Relaxed structures: Im-3m Cr(111) on Pm-3m NiAl(111)

1 cell of Cr(111) on 1 of NiAl(111), with [01-1] along [10-1]; the film is strained by −3.2% and −3.2% in the plane and +3.5% along its normal. The learned potential PET-MAD placed the film on the substrate, for up to three pairs of terminations. DFT then relaxed up to 6 Å on each side of the interface, with the rest of the substrate held and the rest of the film rigid, and the same atoms of each slab alone.

The interface (Al7Cr14Ni7), relaxed in r2SCAN+rVV10:
28
Lattice="4.0408 0 0 -2.0204 3.4994 0 0 0 36" pbc="T T F"
Al 2.017 1.165 6.519
Ni 2.018 3.498 7.328
Al -0.004 2.331 8.02
Ni 2.016 1.164 8.954
Al 2.019 3.498 9.75
Ni -0.002 2.331 10.563
Al 2.018 1.165 11.4
Ni 2.021 3.497 12.236
Al -0.001 2.333 13.045
Ni 2.016 1.169 13.876
Al 4.04 0.001 14.707
Ni 0.002 2.333 15.514
Al 2.023 1.167 16.349
Ni 0.004 0 17.192
Cr 0.004 2.333 18.086
Cr 2.025 1.167 18.93
Cr 0.005 0.001 19.806
Cr 0.005 2.334 20.659
Cr 2.025 1.167 21.526
Cr 0.005 0.001 22.387
Cr 0.005 2.334 23.256
Cr 2.025 1.167 24.103
Cr 0.005 0.001 24.984
Cr 0.005 2.334 25.866
Cr 2.025 1.167 26.747
Cr 0.005 0.001 27.629
Cr 0.005 2.334 28.51
Cr 2.025 1.167 29.392

The strained slab of Im-3m Cr(111) alone (Cr14), relaxed in r2SCAN+rVV10:
14
Lattice="4.0408 0 0 -2.0204 3.4994 0 0 0 25.6" pbc="T T F"
Cr 0.013 2.329 7.154
Cr 2.031 1.163 8.127
Cr -2.011 3.497 8.833
Cr 0.009 2.331 9.801
Cr 2.028 1.165 10.647
Cr -2.014 3.499 11.513
Cr 0.006 2.333 12.387
Cr 2.026 1.167 13.241
Cr 0.005 0 14.122
Cr 0.005 2.333 15.004
Cr 2.026 1.167 15.885
Cr 0.005 0 16.767
Cr 0.005 2.333 17.648
Cr 2.026 1.167 18.53

The interface (Al7Cr14Ni7), relaxed in r2SCAN+rVV10:
28
Lattice="4.0408 0 0 -2.0204 3.4994 0 0 0 36" pbc="T T F"
Ni 0.001 2.332 6.565
Al 2.02 1.166 7.078
Ni 0.001 0 7.912
Al -0.001 2.332 8.821
Ni 2.018 1.165 9.614
Al 2.02 3.499 10.407
Ni 0.001 2.333 11.258
Al 2.021 1.166 12.085
Ni -2.018 3.498 12.903
Al 0.001 2.332 13.74
Ni 2.019 1.166 14.578
Al -2.019 3.498 15.371
Ni 0.003 2.33 16.257
Al 2.023 1.164 17.047
Cr -2.017 3.496 18.058
Cr 0.003 2.33 18.832
Cr 2.024 1.163 19.734
Cr -2.016 3.496 20.57
Cr 0.004 2.329 21.442
Cr 2.024 1.163 22.303
Cr -2.016 3.496 23.164
Cr 0.005 2.329 24.013
Cr 2.025 1.162 24.894
Cr -2.016 3.495 25.776
Cr 0.005 2.329 26.657
Cr 2.025 1.162 27.539
Cr -2.016 3.495 28.42
Cr 0.005 2.329 29.302
